Relaxed structures from a DFT study of one W atom on free-standing monolayer 1H-MoSe2 with one Se vacancy in the upper face

They can include metastable forms and reference structures, such as a clean host or a free molecule. Learned potentials proposed many of the starting structures, and made any amorphous part.

A slab (Mo27Se53W, net moment 2 μB), relaxed in r2SCAN+rVV10:
81
Lattice="14.8664 8.5831 0 -14.8664 8.5831 0 0 0 17" pbc="T T F"
Se -2.231 14.168 6.558
Se 2.229 14.168 6.557
Se -0.001 11.555 6.933
Se -0.001 17.089 6.92
Se -1.672 2.887 6.994
Se 1.669 2.886 6.994
Se -0.001 5.748 7.044
Se -1.668 8.618 7.032
Se 1.666 8.618 7.031
Se -11.522 8.653 7.003
Se 11.519 8.653 7.002
Se -3.438 11.394 6.992
Se 3.436 11.395 6.993
Se -4.957 2.902 7.092
Se 4.954 2.902 7.093
Se -6.572 5.749 7.114
Se 6.569 5.749 7.114
Se -9.756 5.758 7.086
Se -3.307 5.756 7.076
Se 3.304 5.755 7.076
Se 9.753 5.758 7.087
Se -8.242 8.619 7.104
Se -4.985 8.591 7.102
Se 4.982 8.591 7.102
Se 8.239 8.619 7.104
Se -6.662 11.462 7.098
Se 6.659 11.462 7.097
W -0.001 14.501 7.307
Mo -1.787 12.46 8.543
Mo 1.785 12.461 8.543
Mo -1.633 0.942 8.608
Mo 1.631 0.941 8.609
Mo -11.534 6.719 8.628
Mo 11.532 6.719 8.628
Mo -0.001 9.619 8.638
Mo -3.278 3.836 8.719
Mo -0.001 3.792 8.662
Mo 3.276 3.836 8.72
Mo -1.644 6.714 8.706
Mo 1.641 6.714 8.706
Mo -9.922 9.57 8.735
Mo -3.313 9.568 8.713
Mo 3.31 9.568 8.714
Mo 9.92 9.571 8.734
Mo -4.995 12.416 8.723
Mo 4.992 12.416 8.723
Mo -6.586 3.846 8.772
Mo 6.583 3.846 8.772
Mo -8.206 6.721 8.777
Mo -4.934 6.697 8.768
Mo 4.931 6.697 8.768
Mo 8.203 6.721 8.776
Mo -6.618 9.571 8.771
Mo 6.615 9.572 8.771
Mo 0.001 15.826 9.162
Se -0.001 11.609 10.184
Se -1.593 2.785 10.325
Se 1.591 2.785 10.326
Se -0.001 5.712 10.337
Se -11.66 8.587 10.317
Se 11.657 8.587 10.317
Se -1.61 8.656 10.337
Se 1.607 8.656 10.337
Se -3.285 11.507 10.342
Se 3.282 11.507 10.342
Se -1.691 14.367 10.332
Se 1.689 14.367 10.334
Se -4.911 2.887 10.403
Se 4.908 2.887 10.404
Se -3.251 5.741 10.394
Se 3.249 5.741 10.394
Se -9.927 5.774 10.354
Se -6.576 5.751 10.443
Se 6.573 5.751 10.443
Se 9.924 5.774 10.354
Se -8.282 8.63 10.429
Se -4.932 8.623 10.409
Se 4.929 8.623 10.409
Se 8.28 8.631 10.429
Se -6.614 11.484 10.422
Se 6.611 11.484 10.422

A slab (Mo27Se53W, net moment 2 μB), relaxed in r2SCAN+rVV10:
81
Lattice="14.8664 8.5831 0 -14.8664 8.5831 0 0 0 17" pbc="T T F"
W -11.718 6.765 6.08
Se -0.017 0.009 7.384
Se -11.541 8.791 7.364
Se 1.482 14.181 7.365
Se -1.687 2.856 7.526
Se 1.637 2.944 7.477
Se -9.884 5.705 7.48
Se 11.55 8.615 7.526
Se -1.731 14.275 7.477
Se -4.974 2.871 7.586
Se 4.972 2.922 7.568
Se -6.602 5.73 7.581
Se -3.32 5.723 7.595
Se 3.293 5.748 7.586
Se 6.594 5.747 7.601
Se 9.87 5.73 7.575
Se -0.028 5.752 7.575
Se -8.235 8.613 7.55
Se -4.959 8.589 7.604
Se -1.681 8.581 7.601
Se 1.629 8.578 7.594
Se 4.947 8.582 7.604
Se 8.249 8.595 7.595
Se -3.332 11.439 7.586
Se -0.045 11.398 7.568
Se 3.289 11.407 7.551
Se 6.602 11.435 7.581
Se -6.615 11.465 7.594
Mo 1.578 0.998 9.028
Mo -0.077 15.3 9.028
Mo -1.568 0.905 9.114
Mo -11.683 6.744 9.092
Mo -6.631 3.828 9.242
Mo -3.309 3.8 9.233
Mo -0.022 3.802 9.18
Mo 3.274 3.815 9.21
Mo -8.275 6.714 9.205
Mo 1.632 6.674 9.247
Mo 11.563 6.7 9.18
Mo 3.282 9.541 9.245
Mo 9.92 9.548 9.233
Mo -9.906 9.564 9.182
Mo -6.622 9.552 9.245
Mo -4.965 12.415 9.247
Mo -1.668 12.422 9.21
Mo 1.63 12.378 9.182
Mo 4.914 12.391 9.205
Mo 6.599 3.838 9.252
Mo -4.969 6.676 9.256
Mo -1.673 6.675 9.255
Mo 4.938 6.681 9.263
Mo 8.249 6.694 9.254
Mo -3.317 9.548 9.263
Mo -0.025 9.531 9.252
Mo 6.6 9.547 9.256
Se -11.699 8.614 10.737
Se 1.556 14.407 10.737
Se -1.602 2.758 10.835
Se 1.578 2.77 10.818
Se -10.034 5.792 10.773
Se 11.676 8.59 10.835
Se -1.611 14.414 10.818
Se -4.962 2.864 10.896
Se 4.921 2.855 10.876
Se -6.657 5.742 10.894
Se -3.313 5.698 10.91
Se -0.019 5.681 10.883
Se 3.273 5.697 10.901
Se 6.599 5.736 10.919
Se 9.936 5.758 10.883
Se -8.309 8.599 10.877
Se -4.977 8.591 10.913
Se -1.669 8.582 10.92
Se 1.633 8.582 10.909
Se 4.938 8.597 10.913
Se 8.275 8.602 10.909
Se -6.617 11.46 10.909
Se -3.298 11.482 10.901
Se -0.013 11.476 10.876
Se 3.264 11.478 10.877
Se 6.565 11.476 10.894

A slab (Mo27Se53W, net moment 2 μB), relaxed in r2SCAN+rVV10:
81
Lattice="14.8664 8.5831 0 -14.8664 8.5831 0 0 0 17" pbc="T T F"
Se -1.663 3.211 6.609
Se 1.95 14.119 6.61
Se 0.004 0.002 6.782
Se 1.641 2.835 6.879
Se 4.923 2.841 6.948
Se -4.965 2.884 6.877
Se 9.772 5.641 6.877
Se -9.798 5.684 6.859
Se -6.587 5.743 6.891
Se 3.299 5.692 6.923
Se 0.024 5.838 6.858
Se -3.341 5.863 6.856
Se 4.992 8.522 6.922
Se -11.591 8.584 6.879
Se -8.286 8.592 6.923
Se -4.989 8.644 6.922
Se -1.67 8.645 6.896
Se 1.681 8.589 6.891
Se 8.269 8.551 6.943
Se 11.529 8.58 6.922
Se 3.409 11.34 6.856
Se 0.016 11.423 6.876
Se 6.653 11.396 6.896
Se -3.325 11.467 6.942
Se -1.669 14.278 6.922
Se 6.571 5.685 6.963
Se -6.656 11.429 6.963
Mo -1.738 1.511 8.342
Mo 0.44 14.906 8.343
Mo 1.541 0.89 8.495
Mo -6.589 3.828 8.546
Mo -3.322 3.949 8.482
Mo -0.036 3.904 8.462
Mo -1.659 6.737 8.53
Mo 0.022 9.545 8.546
Mo 1.76 12.313 8.481
Mo 5.006 12.36 8.531
Mo 3.363 15.181 8.462
Mo 3.247 3.783 8.58
Mo 6.56 3.786 8.624
Mo 11.247 6.492 8.635
Mo 4.929 6.641 8.604
Mo 8.225 6.636 8.626
Mo -8.229 6.67 8.557
Mo -4.968 6.734 8.56
Mo 1.662 6.703 8.556
W 13.395 7.734 8.608
Mo -9.966 9.502 8.58
Mo -6.65 9.53 8.603
Mo 3.349 9.495 8.56
Mo 6.625 9.504 8.585
Mo -3.322 9.567 8.584
Mo 9.907 9.575 8.566
Mo -5.005 12.386 8.625
Mo -1.619 12.374 8.565
Se 1.509 2.775 10.158
Se -4.92 2.921 10.188
Se -1.658 3.047 10.204
Se -6.592 5.729 10.219
Se 3.251 5.689 10.244
Se -3.309 5.796 10.195
Se -0.003 5.762 10.176
Se -11.709 8.501 10.158
Se -8.314 8.553 10.244
Se -4.97 8.606 10.249
Se -1.639 8.611 10.212
Se 1.666 8.592 10.218
Se 4.969 8.557 10.249
Se 8.291 8.594 10.247
Se 11.674 8.677 10.217
Se 0.071 11.443 10.187
Se 3.366 11.401 10.195
Se 6.639 11.439 10.213
Se -3.276 11.465 10.246
Se 1.81 14.205 10.204
Se 4.989 14.281 10.177
Se -1.513 14.353 10.216
Se 4.877 2.814 10.253
Se 6.55 5.696 10.28
Se -6.657 11.406 10.279
Se 9.775 5.642 10.391

A slab (Mo27Se53W, net moment 2 μB), relaxed in r2SCAN+rVV10:
81
Lattice="14.8664 8.5831 0 -14.8664 8.5831 0 0 0 17" pbc="T T F"
Se 11.354 9.231 6.464
Se -1.196 13.801 6.464
Se 14.727 8.503 6.655
Se 1.639 2.824 6.902
Se -1.669 3.053 6.859
Se -11.602 8.591 6.902
Se 1.809 14.195 6.858
Se 4.966 2.868 6.987
Se -5.063 3.018 7.031
Se -9.863 5.699 6.995
Se 3.31 5.705 7.014
Se -3.333 5.792 7.025
Se 0.004 5.776 6.995
W 12.404 7.162 7.015
Se -8.271 8.598 7.014
Se 8.232 8.592 7.036
Se 0.082 11.273 7.031
Se -3.31 11.417 7.036
Se 3.349 11.385 7.025
Se 6.646 5.737 7.057
Se -6.622 5.771 7.052
Se 10.119 5.842 7.139
Se 1.686 8.546 7.052
Se -4.966 8.597 7.055
Se -1.654 8.576 7.056
Se 4.962 8.567 7.055
Se 6.6 11.446 7.056
Se -6.576 11.471 7.057
Mo -1.738 1.047 8.298
Mo 0.038 15.138 8.297
Mo 1.455 0.841 8.448
Mo -0.001 3.807 8.568
Mo 3.274 3.759 8.622
Mo -3.31 3.863 8.638
Mo -11.57 6.679 8.568
Mo -9.974 9.539 8.622
Mo 9.891 9.629 8.613
Mo -1.582 12.334 8.613
Mo 1.69 12.369 8.637
Mo 6.6 3.811 8.686
Mo -6.655 3.879 8.724
Mo 1.664 6.643 8.688
Mo 4.949 6.65 8.695
Mo -8.282 6.703 8.688
Mo -4.969 6.7 8.719
Mo -1.658 6.671 8.693
Mo 8.287 6.707 8.727
Mo -6.633 9.544 8.695
Mo -3.303 9.535 8.714
Mo 0.032 9.464 8.724
Mo 3.318 9.513 8.719
Mo 6.606 9.538 8.714
Mo -4.914 12.406 8.727
Mo 4.948 12.396 8.693
Mo 11.534 6.658 9.111
Se 1.545 2.684 10.187
Se -1.602 2.761 10.178
Se -11.77 8.58 10.187
Se 1.59 14.398 10.178
Se 4.904 2.832 10.304
Se -4.955 2.907 10.318
Se 0.002 5.649 10.307
Se 3.288 5.635 10.327
Se -9.974 5.761 10.307
Se -8.342 8.614 10.327
Se 8.305 8.63 10.343
Se 11.671 8.789 10.267
Se 0.04 11.422 10.317
Se -3.24 11.461 10.343
Se -1.419 14.296 10.267
Se -3.3 5.71 10.353
Se 6.596 5.715 10.35
Se -6.644 5.776 10.381
Se 1.679 8.525 10.381
Se -4.979 8.608 10.37
Se -1.655 8.556 10.376
Se 4.965 8.551 10.37
Se -6.619 11.438 10.35
Se 3.295 11.454 10.353
Se 6.582 11.456 10.375
Se 9.749 5.629 10.536

A slab (Mo27Se53W), relaxed in r2SCAN+rVV10:
81
Lattice="14.8664 8.5831 0 -14.8664 8.5831 0 0 0 17" pbc="T T F"
Se 1.674 3.099 6.711
Se -1.848 14.166 6.71
Se -1.63 2.831 6.936
Se 4.971 2.891 6.899
Se 9.85 5.707 6.91
Se -0.018 5.78 6.91
Se 3.333 5.837 6.884
Se 6.603 5.752 6.92
Se -4.996 8.535 6.944
Se -11.489 8.569 6.865
Se -1.681 8.57 6.919
Se 1.66 8.621 6.917
Se 4.976 8.641 6.944
Se 11.599 8.577 6.936
Se -6.637 11.417 6.917
Se -3.39 11.36 6.883
Se -0.019 11.414 6.898
Se 1.701 14.246 6.864
Se -4.938 2.85 6.983
Se -9.922 5.728 6.964
Se -6.628 5.71 6.978
Se -3.32 5.696 6.954
Se -8.275 8.584 6.954
Se 8.273 8.609 6.954
Se 3.294 11.456 6.954
Se 6.607 11.467 6.978
Se 0.096 17.109 7.089
Mo 1.846 1.285 8.385
Mo -0.191 14.921 8.385
Mo 0.048 3.855 8.534
Mo 3.326 3.929 8.515
Mo -1.741 12.321 8.514
Mo -3.316 15.196 8.533
Mo -1.606 0.926 8.613
Mo -6.604 3.812 8.639
Mo -3.261 3.797 8.613
Mo 6.603 3.834 8.571
Mo -11.574 6.681 8.609
Mo -8.29 6.684 8.63
Mo -4.969 6.653 8.623
Mo -1.669 6.683 8.588
Mo 1.659 6.72 8.564
Mo 4.965 6.727 8.583
Mo 8.243 6.685 8.588
Mo -6.628 9.528 8.604
Mo -3.344 9.502 8.582
Mo -0.02 9.529 8.57
Mo 9.947 9.507 8.613
Mo -9.935 9.579 8.579
Mo 3.3 9.558 8.604
Mo 6.619 9.558 8.623
Mo -4.991 12.368 8.563
Mo 1.603 12.396 8.578
Mo 4.933 12.419 8.63
W 0.613 16.81 9.651
Se 4.932 2.925 10.207
Se 1.695 2.973 10.199
Se 0.01 5.741 10.215
Se 6.6 5.737 10.241
Se 3.311 5.78 10.226
Se -1.669 8.581 10.241
Se 1.634 8.599 10.242
Se -3.351 11.408 10.225
Se -0.068 11.431 10.206
Se -6.63 11.45 10.242
Se -1.729 14.211 10.198
Se -4.968 14.286 10.214
Se -4.914 2.836 10.271
Se -1.542 2.815 10.251
Se -9.945 5.741 10.29
Se -6.622 5.723 10.29
Se -3.287 5.703 10.269
Se 11.657 8.508 10.25
Se -11.671 8.635 10.258
Se -8.302 8.615 10.262
Se -4.977 8.568 10.266
Se 4.957 8.609 10.266
Se 8.283 8.576 10.269
Se 3.254 11.464 10.262
Se 6.598 11.455 10.289
Se 1.553 14.37 10.257

A slab (Mo27Se53W, net moment 2 μB), relaxed in r2SCAN+rVV10:
81
Lattice="14.8664 8.5831 0 -14.8664 8.5831 0 0 0 17" pbc="T T F"
Se 1.947 14.114 6.524
Se -3.363 5.958 6.561
Se 3.271 5.729 6.744
Se 9.83 5.729 6.716
Se -0.018 5.771 6.69
Se 1.66 8.593 6.728
Se -5.029 8.681 6.731
Se -1.673 8.683 6.7
Se 3.429 11.365 6.727
Se -3.33 11.494 6.73
Se 0.024 11.454 6.705
Se -1.705 14.294 6.73
Se 0.059 17.01 6.729
Se 4.887 2.837 6.774
Se -4.961 2.877 6.76
Se 1.548 2.864 6.776
Se -1.735 2.967 6.751
Se -9.822 5.7 6.765
Se -6.611 5.732 6.774
Se 6.569 5.714 6.774
Se -11.684 8.601 6.841
Se -8.337 8.589 6.791
Se 4.985 8.567 6.758
Se 8.264 8.578 6.767
Se -6.676 11.46 6.762
Se 6.688 11.456 6.793
Se 11.719 8.741 7.067
Mo -3.304 4.153 8.241
Mo 0.331 14.935 8.179
Mo -1.692 6.757 8.324
Mo 1.761 12.319 8.343
Mo -6.519 3.838 8.441
Mo 3.242 3.841 8.406
Mo 6.541 3.809 8.429
Mo -0.117 3.91 8.351
Mo -8.24 6.681 8.447
Mo 1.611 6.696 8.388
Mo 4.923 6.672 8.417
Mo 8.222 6.673 8.442
Mo -4.975 6.773 8.375
Mo 3.328 9.505 8.405
Mo 6.626 9.529 8.434
Mo -6.672 9.567 8.423
Mo -3.34 9.597 8.381
Mo 0.002 9.569 8.367
Mo -5.006 12.419 8.405
Mo -1.639 12.423 8.358
Mo 5.019 12.373 8.432
Mo 3.339 15.178 8.383
Mo 1.442 1.025 8.49
Mo 11.373 6.579 8.466
Mo -9.997 9.531 8.453
Mo 9.817 9.508 8.499
W 13.571 8.058 8.754
Mo -2.356 1.925 8.939
Se -0.113 5.756 10.027
Se -3.295 5.863 10.029
Se -1.666 8.641 10.011
Se 1.623 8.593 10.046
Se -3.294 11.498 10.036
Se 0.032 11.469 10.008
Se 1.748 14.198 10.047
Se -1.536 14.419 10.017
Se -4.617 2.89 10.084
Se 4.868 2.863 10.089
Se 1.545 3.014 10.057
Se -9.882 5.707 10.086
Se 3.246 5.747 10.063
Se 6.548 5.711 10.085
Se -6.55 5.757 10.085
Se -11.73 8.553 10.052
Se -8.316 8.598 10.098
Se 4.949 8.571 10.081
Se 8.19 8.565 10.137
Se -4.984 8.652 10.057
Se 3.354 11.395 10.064
Se -6.657 11.454 10.077
Se 6.69 11.45 10.093
Se -5.059 14.241 10.145
Se 11.38 8.489 10.273
Se -0.412 0.926 10.476

A slab (Mo27Se53W, net moment 2 μB), relaxed in r2SCAN+rVV10:
81
Lattice="14.8664 8.5831 0 -14.8664 8.5831 0 0 0 17" pbc="T T F"
Se -1.682 3.152 6.693
Se 11.492 8.774 6.713
Se 9.725 5.646 6.849
Se 0.194 11.348 6.802
Se -6.846 11.352 6.805
Se -1.416 14.165 6.79
Se 1.828 14.22 6.761
Se 1.58 2.817 6.865
Se 4.827 2.829 6.893
Se -4.952 2.94 6.886
Se -9.845 5.701 6.871
Se 3.267 5.696 6.891
Se 6.519 5.682 6.899
Se -6.593 5.772 6.883
Se -0.006 5.811 6.886
Se -3.331 5.879 6.87
Se -11.625 8.581 6.853
Se -8.334 8.568 6.899
Se 1.7 8.565 6.9
Se 4.985 8.555 6.911
Se 8.253 8.59 6.874
Se 14.695 8.588 6.924
Se -4.984 8.675 6.905
Se -1.661 8.674 6.901
Se 3.414 11.395 6.881
Se 6.659 11.442 6.89
Se -3.336 11.59 6.951
Mo -1.821 1.413 8.407
W 12.757 7.514 8.422
Mo 3.204 3.786 8.548
Mo -6.586 3.87 8.544
Mo -0.045 3.873 8.506
Mo -3.292 3.977 8.511
Mo -11.516 6.653 8.51
Mo -8.254 6.673 8.549
Mo 8.156 6.705 8.532
Mo -1.665 6.771 8.546
Mo -13.304 9.444 8.488
Mo 9.897 9.587 8.512
Mo -5.385 12.279 8.544
Mo -1.283 12.26 8.529
Mo 1.772 12.358 8.53
Mo 5.019 12.387 8.545
Mo -3.325 13.752 8.485
Mo 0.325 15.147 8.456
Mo 6.473 3.745 8.559
Mo 4.909 6.638 8.563
Mo 1.658 6.681 8.557
Mo -4.977 6.769 8.552
Mo -10.01 9.511 8.554
Mo -6.704 9.542 8.56
Mo 0.058 9.539 8.559
Mo 3.352 9.518 8.561
Mo 6.645 9.539 8.557
Mo -3.32 9.615 8.558
Se -3.322 11.631 10.118
Se 1.526 2.752 10.158
Se 4.816 2.823 10.222
Se -4.923 2.926 10.169
Se -1.668 3.063 10.229
Se -9.878 5.715 10.198
Se 3.257 5.683 10.225
Se 6.546 5.69 10.207
Se 9.777 5.675 10.183
Se -6.594 5.763 10.215
Se -3.322 5.837 10.207
Se -0.016 5.768 10.191
Se -11.697 8.533 10.194
Se -8.346 8.559 10.213
Se 1.695 8.564 10.22
Se 4.991 8.559 10.214
Se 8.306 8.587 10.202
Se -4.979 8.67 10.213
Se -1.661 8.665 10.212
Se 11.704 8.784 10.216
Se 3.401 11.421 10.212
Se 6.663 11.451 10.211
Se -1.408 14.348 10.163
Se 1.797 14.279 10.23
Se -6.832 11.364 10.307
Se 0.187 11.389 10.286

A slab (Mo27Se53W), relaxed in r2SCAN+rVV10:
81
Lattice="14.8664 8.5831 0 -14.8664 8.5831 0 0 0 17" pbc="T T F"
Se -0.006 17.151 6.689
Se -11.52 8.549 6.829
Se 11.522 8.555 6.835
Se -1.701 14.267 6.822
Se 1.7 14.257 6.817
Se -1.655 2.85 6.852
Se 1.642 2.849 6.852
Se -6.588 5.697 6.92
Se -3.299 5.696 6.926
Se -0.004 5.713 6.912
Se 3.291 5.689 6.931
Se 6.584 5.694 6.926
Se -8.244 8.56 6.912
Se -4.946 8.56 6.937
Se -1.654 8.566 6.936
Se 1.646 8.562 6.935
Se 4.942 8.551 6.937
Se 8.241 8.556 6.913
Se -9.917 11.423 6.909
Se -6.615 11.414 6.926
Se -3.301 11.42 6.927
Se -0.005 11.423 6.913
Se 3.299 11.411 6.919
Se 6.611 11.408 6.919
Se 9.908 11.423 6.903
Se -4.997 14.265 6.89
Se 4.998 14.261 6.882
Mo -13.259 9.447 8.429
Mo 13.254 9.457 8.439
W 0.005 15.307 8.377
Mo -0.009 3.775 8.532
Mo 11.539 6.666 8.506
Mo -9.923 9.509 8.547
Mo 9.917 9.513 8.547
Mo 1.641 12.4 8.55
Mo 3.326 15.239 8.497
Mo -3.293 3.764 8.557
Mo 3.279 3.756 8.562
Mo -8.252 6.648 8.565
Mo -4.946 6.646 8.589
Mo -1.65 6.648 8.585
Mo 1.642 6.645 8.586
Mo 4.939 6.641 8.593
Mo 8.248 6.648 8.57
Mo -6.608 9.51 8.586
Mo -3.3 9.523 8.596
Mo -0.003 9.525 8.589
Mo 3.295 9.517 8.592
Mo 6.603 9.507 8.584
Mo -8.271 12.368 8.58
Mo -4.96 12.38 8.573
Mo -1.641 12.411 8.556
Mo 4.956 12.375 8.565
Mo 8.264 12.369 8.574
Se 1.617 14.41 10.147
Se -1.602 2.725 10.174
Se 1.575 2.712 10.177
Se -6.608 5.693 10.235
Se -3.291 5.664 10.234
Se -0.006 5.661 10.226
Se 3.28 5.659 10.237
Se 6.602 5.692 10.24
Se -11.65 8.543 10.162
Se -8.283 8.556 10.224
Se -4.954 8.559 10.248
Se -1.65 8.56 10.249
Se 1.644 8.558 10.247
Se 4.949 8.557 10.247
Se 8.278 8.559 10.225
Se 11.643 8.556 10.166
Se -9.934 11.399 10.223
Se -6.61 11.423 10.238
Se 6.605 11.422 10.232
Se 9.924 11.405 10.22
Se -3.286 11.46 10.231
Se 0 11.459 10.225
Se 3.286 11.453 10.226
Se -4.944 14.299 10.208
Se 4.942 14.294 10.2
Se -1.61 14.431 10.156
Mo 0.038 16.973 10.311

A slab (Mo27Se53W), relaxed in r2SCAN+rVV10:
81
Lattice="14.8664 8.5831 0 -14.8664 8.5831 0 0 0 17" pbc="T T F"
Se -11.346 8.482 6.709
Se 11.345 8.484 6.712
Se -1.679 2.933 6.862
Se 1.675 2.931 6.865
Se -6.571 5.71 6.918
Se 6.569 5.71 6.918
Se -8.145 8.551 6.885
Se -4.896 8.572 6.945
Se 4.894 8.572 6.945
Se 8.143 8.551 6.884
Se -9.877 11.443 6.898
Se -6.583 11.426 6.921
Se 6.581 11.426 6.921
Se 9.875 11.443 6.899
Se -4.998 14.26 6.911
Se -1.639 14.338 6.936
Se 1.637 14.338 6.936
Se 4.997 14.26 6.911
Se -3.299 5.708 6.954
Se -0.002 5.71 6.964
Se 3.296 5.708 6.953
Se -1.633 8.572 6.979
Se 1.63 8.572 6.979
Se -3.275 11.443 6.956
Se 3.272 11.443 6.955
Se -0.001 11.465 6.985
Se 0 0.11 7.085
Mo -12.83 9.537 8.383
Mo 12.83 9.541 8.384
Mo -11.504 6.697 8.533
Mo 11.503 6.697 8.534
Mo -9.803 9.499 8.514
Mo 9.8 9.499 8.515
Mo -3.329 3.772 8.578
Mo -0.003 3.802 8.608
Mo 3.327 3.772 8.577
Mo -1.646 6.645 8.63
Mo 1.643 6.645 8.63
Mo -8.218 6.66 8.564
Mo -4.939 6.662 8.605
Mo 4.937 6.662 8.604
Mo 8.216 6.661 8.564
Mo -6.559 9.52 8.584
Mo -3.28 9.537 8.625
Mo -0.001 9.541 8.64
Mo 3.278 9.536 8.624
Mo 6.557 9.519 8.584
Mo -8.244 12.385 8.571
Mo -4.955 12.379 8.59
Mo -1.66 12.444 8.615
Mo 1.658 12.444 8.615
Mo 4.953 12.379 8.59
Mo 8.242 12.385 8.571
Mo -0.001 15.311 8.612
W 0.001 0.707 9.651
Se -9.89 5.721 10.215
Se -6.603 5.699 10.243
Se 6.601 5.699 10.243
Se 9.888 5.722 10.216
Se -11.445 8.564 10.198
Se -8.207 8.561 10.226
Se 8.205 8.561 10.226
Se 11.444 8.565 10.197
Se -9.868 11.392 10.206
Se -6.599 11.431 10.242
Se 6.597 11.431 10.242
Se 9.866 11.392 10.207
Se -1.645 2.741 10.258
Se 1.642 2.742 10.255
Se -3.312 5.669 10.262
Se -0.001 5.682 10.289
Se 3.309 5.668 10.261
Se -4.934 8.572 10.267
Se -1.647 8.569 10.291
Se 1.645 8.568 10.29
Se 4.931 8.572 10.267
Se -3.298 11.468 10.271
Se -0.001 11.492 10.273
Se 3.296 11.468 10.271
Se -1.669 14.425 10.252
Se 1.668 14.424 10.251

A slab (Mo27Se53W, net moment 4 μB), relaxed in r2SCAN+rVV10:
81
Lattice="14.8664 8.5831 0 -14.8664 8.5831 0 0 0 17" pbc="T T F"
W -11.545 6.665 6.008
Se -0.039 0.022 7.461
Se -11.595 8.707 7.486
Se 1.527 14.27 7.486
Se -1.686 2.853 7.614
Se 1.637 2.886 7.585
Se 4.961 2.894 7.645
Se -9.829 5.674 7.559
Se -8.24 8.602 7.63
Se 11.552 8.615 7.614
Se -0.026 11.422 7.645
Se 3.296 11.417 7.63
Se -1.682 14.304 7.585
Se -4.966 2.866 7.67
Se -6.585 5.724 7.664
Se -3.31 5.721 7.677
Se -0.017 5.735 7.658
Se 3.295 5.727 7.667
Se 6.6 5.735 7.677
Se 9.89 5.729 7.658
Se -4.952 8.589 7.682
Se -1.668 8.582 7.677
Se 1.64 8.575 7.671
Se 4.951 8.576 7.682
Se 8.256 8.588 7.677
Se -3.313 11.448 7.667
Se 6.616 11.423 7.664
Se -6.608 11.457 7.671
Mo -1.579 0.91 9.207
Mo 1.535 0.944 9.165
Mo -11.626 6.711 9.161
Mo -0.05 15.363 9.165
Mo -6.619 3.821 9.326
Mo -3.305 3.8 9.32
Mo -0.018 3.787 9.271
Mo 3.277 3.794 9.295
Mo 6.6 3.823 9.325
Mo -8.259 6.701 9.292
Mo -4.956 6.676 9.338
Mo -1.661 6.672 9.333
Mo 1.639 6.666 9.326
Mo 4.942 6.67 9.338
Mo 8.257 6.684 9.333
Mo 11.577 6.704 9.271
Mo -9.922 9.542 9.263
Mo -6.618 9.546 9.323
Mo -3.306 9.55 9.338
Mo -0.011 9.538 9.325
Mo 3.289 9.54 9.323
Mo 6.606 9.535 9.338
Mo 9.922 9.545 9.32
Mo -4.954 12.412 9.326
Mo -1.648 12.43 9.295
Mo 1.641 12.404 9.263
Mo 4.933 12.384 9.292
Se -11.693 8.576 10.833
Se 1.592 14.42 10.833
Se -1.605 2.762 10.927
Se 1.58 2.756 10.913
Se -9.999 5.772 10.868
Se 11.671 8.591 10.927
Se -1.598 14.418 10.912
Se -4.958 2.861 10.984
Se -6.638 5.738 10.978
Se -3.302 5.702 10.992
Se -0.01 5.678 10.965
Se 3.279 5.686 10.979
Se 6.603 5.723 10.992
Se 9.944 5.751 10.965
Se -8.306 8.594 10.956
Se -4.967 8.594 10.99
Se -1.656 8.586 10.992
Se 1.64 8.58 10.983
Se 4.94 8.587 10.99
Se 8.277 8.59 10.992
Se -9.94 11.42 10.953
Se -6.612 11.454 10.983
Se -3.286 11.482 10.978
Se 0.005 11.48 10.953
Se 3.27 11.478 10.956
Se 6.578 11.462 10.978

A slab (Mo27Se53W, net moment 2 μB), relaxed in r2SCAN+rVV10:
81
Lattice="14.8664 8.5831 0 -14.8664 8.5831 0 0 0 17" pbc="T T F"
Se 1.666 3.102 6.709
Se -1.853 14.168 6.711
Se -1.638 2.834 6.936
Se 4.964 2.893 6.899
Se 9.844 5.709 6.911
Se -0.026 5.783 6.911
Se 3.326 5.839 6.885
Se 6.597 5.754 6.921
Se -5.003 8.538 6.946
Se -11.498 8.57 6.865
Se -1.689 8.572 6.921
Se 1.652 8.622 6.918
Se 4.969 8.641 6.945
Se 11.59 8.58 6.935
Se -6.644 11.419 6.919
Se -3.397 11.362 6.884
Se -0.026 11.415 6.899
Se 1.694 14.247 6.861
Se -6.635 5.712 6.979
Se -3.328 5.698 6.955
Se -8.283 8.587 6.954
Se 8.265 8.61 6.955
Se 9.921 11.436 6.985
Se 3.288 11.456 6.954
Se 6.6 11.468 6.979
Se 4.938 14.312 6.964
Se 0.088 17.112 7.086
Mo 1.837 1.29 8.384
Mo -0.194 14.925 8.383
Mo 0.041 3.857 8.534
Mo 3.318 3.93 8.516
Mo -1.747 12.323 8.515
Mo -3.322 15.2 8.534
Mo -3.268 3.8 8.614
Mo 6.596 3.836 8.572
Mo -8.298 6.686 8.63
Mo -4.976 6.656 8.625
Mo -1.677 6.686 8.59
Mo 1.652 6.721 8.565
Mo 4.958 6.728 8.584
Mo 8.236 6.687 8.59
Mo -6.636 9.53 8.605
Mo -3.352 9.505 8.584
Mo -0.027 9.531 8.571
Mo 9.939 9.509 8.614
Mo 13.251 9.511 8.611
Mo -9.944 9.581 8.578
Mo 3.293 9.559 8.605
Mo 6.612 9.559 8.625
Mo -4.997 12.37 8.564
Mo 1.596 12.399 8.577
Mo 4.926 12.42 8.63
Mo 8.254 12.397 8.64
Mo 3.284 15.263 8.608
W -14.261 8.233 9.651
Se 4.924 2.926 10.207
Se 1.686 2.975 10.199
Se 0.002 5.743 10.216
Se 6.593 5.738 10.243
Se 3.303 5.781 10.227
Se -1.676 8.583 10.243
Se 1.627 8.601 10.244
Se -3.357 11.411 10.227
Se -0.075 11.433 10.206
Se -6.637 11.452 10.243
Se -1.733 14.214 10.196
Se -4.973 14.288 10.215
Se -1.549 2.817 10.25
Se -6.631 5.726 10.29
Se -3.295 5.705 10.271
Se 11.65 8.511 10.251
Se -11.679 8.634 10.255
Se -8.311 8.617 10.262
Se -4.985 8.57 10.267
Se 4.95 8.61 10.267
Se 8.276 8.578 10.271
Se 9.944 11.422 10.272
Se 3.247 11.465 10.262
Se 6.59 11.457 10.291
Se 4.913 14.325 10.289
Se 1.544 14.372 10.257
